Relaxed crystal structures

Fe3PdF12 (C2/c), relaxed in r2SCAN+U:
{"group": "C2/c", "cell": {"a": 10.894, "b": 10.123, "c": 7.34, "beta": 94.82}, "sites": [["Pd", "4c", 0.25, 0.25, 0], ["Fe", "4a", 0, 0, 0], ["Fe", "4b", 0, 0.5, 0], ["Fe", "4d", 0.25, 0.25, 0.5], ["F", "4e", 0, 0.0618, 0.25], ["F", "4e", 0, 0.5604, 0.25], ["F", "8f", 0.249, 0.1832, 0.2462], ["F", "8f", 0.8439, 0.0963, 0.9449], ["F", "8f", 0.9009, 0.3465, 0.0559], ["F", "8f", 0.1507, 0.4091, 0.0709], ["F", "8f", 0.0853, 0.1535, 0.9313]]}

MnFeF6 (C2), relaxed in r2SCAN+U:
{"group": "C2", "cell": {"a": 8.866, "b": 5.068, "c": 9.39, "beta": 107.01}, "sites": [["Mn", "4c", 0.1202, 0.9916, 0.8736], ["Fe", "4c", 0.1291, 0.5, 0.3752], ["F", "2a", 0, 0.868, 0], ["F", "2b", 0, 0.4002, 0.5], ["F", "4c", 0.0548, 0.7004, 0.7514], ["F", "4c", 0.0652, 0.2005, 0.2531], ["F", "4c", 0.1902, 0.2692, 0.9975], ["F", "4c", 0.1937, 0.815, 0.4949], ["F", "4c", 0.2444, 0.113, 0.752]]}

MnFeF6 (C2), relaxed in r2SCAN+U:
{"group": "C2", "cell": {"a": 8.789, "b": 5.108, "c": 18.172, "beta": 98.63}, "sites": [["Fe", "4c", 0.1869, 0, 0.0625], ["Mn", "4c", 0.5654, -0.0026, 0.1867], ["Mn", "4c", 0.9453, 0.9763, 0.3132], ["Fe", "4c", 0.3162, 0.964, 0.4376], ["F", "2a", 0, 0.8875, 0], ["F", "4c", 0.1932, 0.2991, -0.0017], ["F", "4c", 0.0666, 0.1918, 0.1258], ["F", "4c", 0.1777, 0.6825, 0.1254], ["F", "4c", 0.3682, 0.1121, 0.1239], ["F", "4c", 0.5675, 0.3001, 0.2504], ["F", "4c", 0.4621, 0.8133, 0.2487], ["F", "4c", 0.7715, 0.8851, 0.2508], ["F", "4c", 0.8215, 0.1587, 0.3732], ["F", "4c", 0.9335, 0.6523, 0.3766], ["F", "4c", 0.1232, 0.0803, 0.3749], ["F", "2b", 0, 0.3443, 0.5], ["F", "4c", 0.3043, 0.2628, 0.5014]]}

Mn2Fe3F15 (C2), relaxed in r2SCAN+U:
{"group": "C2", "cell": {"a": 8.819, "b": 5.115, "c": 23.142, "beta": 104.21}, "sites": [["Fe", "4c", 0.1997, 0, 0.0499], ["Mn", "4c", 0.6035, 0.9972, 0.1494], ["Mn", "4c", 0.0091, 0.9765, 0.2505], ["Fe", "4c", 0.4053, 0.9649, 0.35], ["Fe", "4c", 0.8009, 0.9657, 0.45], ["F", "2a", 0, 0.8892, 0], ["F", "4c", 0.1936, 0.2986, 0.9987], ["F", "4c", 0.093, 0.1929, 0.1006], ["F", "4c", 0.2022, 0.6832, 0.1002], ["F", "4c", 0.3932, 0.1106, 0.0992], ["F", "4c", 0.6177, 0.299, 0.2001], ["F", "4c", 0.5137, 0.8123, 0.199], ["F", "4c", 0.8228, 0.887, 0.2007], ["F", "4c", 0.8989, 0.1596, 0.2989], ["F", "4c", 0.0094, 0.6527, 0.301], ["F", "4c", 0.1995, 0.0792, 0.2997], ["F", "4c", 0.1013, 0.352, 0.401], ["F", "4c", 0.4047, 0.2669, 0.3999], ["F", "4c", 0.7969, 0.2657, 0.3989], ["F", "2b", 0, 0.0741, 0.5], ["F", "4c", 0.6951, 0.1634, 0.4994]]}

Mn2Fe3F15 (C2/c), relaxed in r2SCAN+U:
{"group": "C2/c", "cell": {"a": 36.975, "b": 5.113, "c": 5.423, "beta": 95.27}, "sites": [["Mn", "8f", 0.0495, 0.2502, 0.2981], ["Fe", "8f", 0.1493, 0.2499, 0.3973], ["Fe", "4d", 0.25, 0.25, 0.5], ["F", "4e", 0, 0.1349, 0.25], ["F", "8f", 0.0991, 0.3612, 0.3445], ["F", "8f", 0.1997, 0.1449, 0.4485], ["F", "8f", 0.0384, 0.4613, 0.6075], ["F", "8f", 0.0606, 0.9613, 0.4886], ["F", "8f", 0.1599, 0.5488, 0.6102], ["F", "8f", 0.1388, 0.0487, 0.6842], ["F", "8f", 0.2396, 0.4506, 0.7877]]}
